Relaxed structures from a DFT study of the aqueous cleavage of the Si-O bond of Si(OSiH3)F2-OSiH3 (a cluster model of SiO2) by H2O2 (keeping its O-O bond); 3 further explicit waters

They can include metastable forms and fragments. Learned potentials proposed many of the starting structures.

The reactants' complex (2 F, 14 H, 7 O and 3 Si atoms, singlet), relaxed in B3LYP-D4 in a continuum of water:
26
pbc="F F F"
F 2.712 -3.515 0.114
Si 1.856 -2.169 0.257
F 2.778 -1.07 -0.445
O 1.705 -1.889 1.819
Si 0.945 -1.078 3.053
O 0.505 -2.391 -0.56
Si -0.867 -1.811 -1.287
O 1.268 1.544 0.386
O 0.401 0.409 0.562
O 0.971 1.841 -2.262
O -2.022 1.633 0.676
O -1.737 2.162 -2.057
H 1.519 0.273 3.215
H -0.514 -1.032 2.824
H 1.222 -1.875 4.271
H -0.508 -0.77 -2.271
H -1.791 -1.279 -0.263
H -1.491 -2.965 -1.973
H -2.043 3.06 -2.252
H -0.488 0.831 0.679
H -0.013 1.96 -2.263
H 1.242 1.668 -0.606
H 1.118 0.99 -2.704
H -2.1 2.392 1.276
H -2.761 1.047 0.909
H -1.908 2.035 -1.096

The products' complex (2 F, 14 H, 7 O and 3 Si atoms, singlet), relaxed in B3LYP-D4 in a continuum of water:
26
pbc="F F F"
F 2.036 -1.552 0.55
Si 0.617 -1.606 1.261
F 0.734 -2.839 2.263
O 0.271 -0.277 2.033
Si -0.371 1.096 2.705
O 0.912 0.726 -1.187
Si 2.343 1.451 -0.789
O -0.581 -1.9 0.172
O -0.229 -3.03 -0.67
O -2.921 -0.381 -0.216
O -1.423 1.845 -0.688
O 0.586 -1.536 -2.649
H -1.836 1.071 2.514
H 0.231 2.267 2.038
H -0.033 1.083 4.145
H 3.414 0.638 -1.409
H 2.395 2.838 -1.319
H 2.542 1.503 0.68
H -2.187 -1.014 -0.075
H 0.063 -2.537 -1.508
H -3.395 -0.356 0.629
H -2.036 1.085 -0.517
H -1.78 2.291 -1.471
H 0.036 1.178 -0.995
H 0.704 -0.676 -2.171
H -0.089 -1.366 -3.324

An intermediate (2 F, 14 H, 7 O and 3 Si atoms, singlet), relaxed in B3LYP-D4 in a continuum of water:
26
pbc="F F F"
F -0.613 -2.869 0.149
Si -0.989 -1.237 -0.206
F -2.267 -1.745 -1.089
O -1.108 -0.854 1.395
Si -0.815 -1.603 2.834
O 0.442 -1.037 -1.039
Si 1.601 -2.155 -1.462
O -1.497 0.472 -0.477
O -1.639 0.892 -1.845
O 1.039 1.554 -1.819
O 1.084 3.265 0.255
O -1.163 2.423 1.002
H -1.746 -2.738 3.042
H 0.583 -2.091 2.902
H -1.033 -0.593 3.896
H 2.273 -2.711 -0.265
H 1.017 -3.245 -2.276
H 2.589 -1.408 -2.275
H -1.316 1.567 0.38
H -0.749 1.275 -2.035
H 1.617 1.574 -2.597
H 1.027 0.62 -1.511
H 1.805 3.062 0.871
H 1.216 2.664 -0.526
H -1.149 2.12 1.927
H -0.211 2.798 0.768

An intermediate (2 F, 14 H, 7 O and 3 Si atoms, singlet), relaxed in B3LYP-D4 in a continuum of water:
26
pbc="F F F"
F 2.021 -0.134 -1.317
Si 0.475 0.132 -0.774
F 0.98 1.277 0.279
O -0.103 0.621 -2.232
Si 0.426 0.796 -3.79
O -1.262 0.436 -0.148
Si -2.583 0.898 -1.109
O 0.201 -1.408 -0.146
O 1.294 -2.351 -0.136
O 1.913 -2.125 2.456
O 0.975 0.417 3.019
O -1.621 0.064 2.3
H -0.736 1.262 -4.58
H 0.907 -0.503 -4.316
H 1.515 1.798 -3.853
H -2.361 2.24 -1.679
H -2.837 -0.113 -2.152
H -3.708 0.933 -0.147
H -0.717 0.157 2.698
H 1.569 -2.31 0.826
H 2.865 -2.174 2.634
H -1.894 -0.85 2.476
H 1.647 -1.212 2.715
H 1.23 0.99 2.274
H 1.235 0.893 3.823
H -1.433 0.265 0.88

A reactant or product on its own (2 F, 4 H, 3 O and 2 Si atoms, singlet), relaxed in B3LYP-D4 in a continuum of water:
11
pbc="F F F"
O -1.455 0.315 1.714
O -0.13 -0.132 2.118
Si 0.449 -1.059 0.879
F 1.867 -1.534 1.41
F -0.444 -2.365 0.727
O 0.572 -0.315 -0.51
Si 0.191 0.737 -1.74
H -1.322 1.281 1.643
H -0.932 0.162 -2.511
H -0.191 2.036 -1.145
H 1.396 0.875 -2.584
